Relaxed crystal structures

NaInCl2F2 (P2/c), relaxed in r2SCAN+rVV10:
{"group": "P2/c", "cell": {"a": 5.768, "b": 6.446, "c": 6.303, "beta": 105.88}, "sites": [["Na", "2e", 0, 0.0582, 0.25], ["In", "2f", 0.5, 0.668, 0.25], ["Cl", "4g", 0.2546, 0.3673, 0.0222], ["F", "4g", 0.2504, 0.1219, 0.5852]]}

Li3InCl6 (C2/m), relaxed in r2SCAN+rVV10:
{"group": "C2/m", "cell": {"a": 6.352, "b": 10.932, "c": 6.317, "beta": 110.52}, "sites": [["In", "2a", 0, 0, 0], ["Li", "4h", 0, 0.1598, 0.5], ["Li", "2d", 0.5, 0, 0.5], ["Cl", "4i", 0.2387, 0, 0.7566], ["Cl", "8j", 0.2438, 0.1594, 0.2645]]}

Sc2InCl2F5 (P4/mmm), relaxed in r2SCAN+rVV10:
{"group": "P4/mmm", "cell": {"a": 4.012, "c": 12.412}, "sites": [["In", "1d", 0.5, 0.5, 0.5], ["Sc", "2g", 0, 0, 0.1619], ["Cl", "2g", 0, 0, 0.3629], ["F", "1a", 0, 0, 0], ["F", "4i", 0, 0.5, 0.1598]]}

Sc2InCl2F5 (Amm2), relaxed in r2SCAN+rVV10:
{"group": "Amm2", "cell": {"a": 4.031, "b": 4.019, "c": 25.394}, "sites": [["In", "2b", 0.5, 0, 0.728], ["Sc", "2a", 0, 0, 0.0706], ["Sc", "2a", 0, 0, 0.9124], ["Cl", "2a", 0, 0, 0.1697], ["Cl", "2a", 0, 0, 0.8149], ["F", "2a", 0, 0, -0.0077], ["F", "2b", 0.5, 0, 0.071], ["F", "2b", 0.5, 0, 0.9146], ["F", "2a", 0, 0, 0.5711], ["F", "2a", 0, 0, 0.4152]]}

Sc2InCl2F5 (I4/mmm), relaxed in r2SCAN+rVV10:
{"group": "I4/mmm", "cell": {"a": 4.089, "c": 22.879}, "sites": [["In", "2b", 0.5, 0.5, 0], ["Sc", "4e", 0, 0, 0.1007], ["Cl", "4e", 0, 0, 0.1989], ["F", "2a", 0, 0, 0], ["F", "8g", 0, 0.5, 0.0862]]}

Sc2InCl4F3 (P2/m), relaxed in r2SCAN+rVV10:
{"group": "P2/m", "cell": {"a": 6.99, "b": 4.009, "c": 8.611, "beta": 107.18}, "sites": [["Sc", "2m", 0.2957, 0, 0.6032], ["In", "1b", 0, 0.5, 0], ["Cl", "2m", 0.2578, 0, 0.8708], ["Cl", "2m", 0.3256, 0, 0.3106], ["F", "1c", 0, 0, 0.5], ["F", "2n", 0.2958, 0.5, 0.5906]]}

Sc2InCl5F2 (C2/m), relaxed in r2SCAN+rVV10:
{"group": "C2/m", "cell": {"a": 12.233, "b": 4.012, "c": 19.496, "beta": 101.48}, "sites": [["Sc", "4i", 0.0734, 0, 0.091], ["Sc", "4i", 0.218, 0, 0.2746], ["In", "4i", 0.876, 0, 0.4343], ["Cl", "4i", 0.1244, 0, 0.9734], ["Cl", "4i", 0.2696, 0, 0.1567], ["Cl", "4i", 0.022, 0, 0.2084], ["Cl", "4i", 0.1774, 0, 0.3947], ["Cl", "4i", 0.4182, 0, 0.3331], ["F", "4i", 0.5731, 0, 0.0909], ["F", "4i", 0.7213, 0, 0.2786]]}

Sc2InCl5F2 (C2/m), relaxed in r2SCAN+rVV10:
{"group": "C2/m", "cell": {"a": 12.16, "b": 4.012, "c": 18.671, "beta": 96.66}, "sites": [["Sc", "4i", 0.9719, 0, 0.0938], ["Sc", "4i", 0.9186, 0, 0.283], ["In", "4i", 0.3376, 0, 0.4502], ["Cl", "4i", 0.8617, 0, 0.9726], ["Cl", "4i", 0.8076, 0, 0.1616], ["Cl", "4i", 0.0826, 0, 0.2148], ["Cl", "4i", 0.02, 0, 0.4066], ["Cl", "4i", 0.7475, 0, 0.3441], ["F", "4i", 0.472, 0, 0.0937], ["F", "4i", 0.4175, 0, 0.2868]]}

InAl2Cl5F2 (C2/m), relaxed in r2SCAN+rVV10:
{"group": "C2/m", "cell": {"a": 12.363, "b": 3.642, "c": 17.686, "beta": 94.16}, "sites": [["Al", "4i", 0.9722, 0, 0.0907], ["Al", "4i", 0.9162, 0, 0.273], ["In", "4i", 0.3456, 0, 0.4509], ["Cl", "4i", 0.8726, 0, 0.9748], ["Cl", "4i", 0.8176, 0, 0.1566], ["Cl", "4i", 0.0707, 0, 0.207], ["Cl", "4i", 0.0148, 0, 0.3902], ["Cl", "4i", 0.7578, 0, 0.3345], ["F", "4i", 0.4723, 0, 0.0906], ["F", "4i", 0.4165, 0, 0.2747]]}

Sc2InCl3F4 (Immm), relaxed in r2SCAN+rVV10:
{"group": "Immm", "cell": {"a": 9.447, "b": 4.007, "c": 23.982}, "sites": [["Sc", "4e", 0.3033, 0, 0], ["Sc", "4i", 0, 0, 0.1171], ["In", "4j", 0.5, 0, 0.7658], ["Cl", "4j", 0.5, 0, 0.0714], ["Cl", "8m", 0.1781, 0, 0.1923], ["F", "8m", 0.154, 0, 0.0585], ["F", "4f", 0.3007, 0.5, 0], ["F", "4j", 0.5, 0, 0.6135]]}

Sc2InCl5F2 (C2/m), relaxed in r2SCAN+rVV10:
{"group": "C2/m", "cell": {"a": 16.009, "b": 4.01, "c": 16.015, "beta": 108.62}, "sites": [["Sc", "4i", 0.9564, 0, 0.093], ["Sc", "4i", 0.85, 0, 0.2661], ["In", "4i", 0.2301, 0, 0.4008], ["Cl", "4i", 0.8964, 0, 0.9294], ["Cl", "4i", 0.8045, 0, 0.1007], ["Cl", "4i", 1.0052, 0, 0.2597], ["Cl", "4i", 0.887, 0, 0.4259], ["Cl", "4i", 0.6931, 0, 0.2607], ["F", "4i", 0.4598, 0, 0.0966], ["F", "4i", 0.3477, 0, 0.2661]]}

Sc2InCl5F2 (P2/m), relaxed in r2SCAN+rVV10:
{"group": "P2/m", "cell": {"a": 10.306, "b": 4.011, "c": 14.683, "beta": 120.48}, "sites": [["Sc", "2m", 0.2, 0, 0.094], ["Sc", "2m", 0.6111, 0, 0.2927], ["In", "1f", 0, 0.5, 0.5], ["In", "1h", 0.5, 0.5, 0.5], ["Cl", "2m", 0.0381, 0, 0.8993], ["Cl", "2m", 0.4409, 0, 0.0954], ["Cl", "2m", 0.3551, 0, 0.2923], ["Cl", "2m", 0.7337, 0, 0.4885], ["Cl", "2m", 0.8445, 0, 0.2979], ["F", "2n", 0.2007, 0.5, 0.0968], ["F", "2n", 0.5965, 0.5, 0.2953]]}
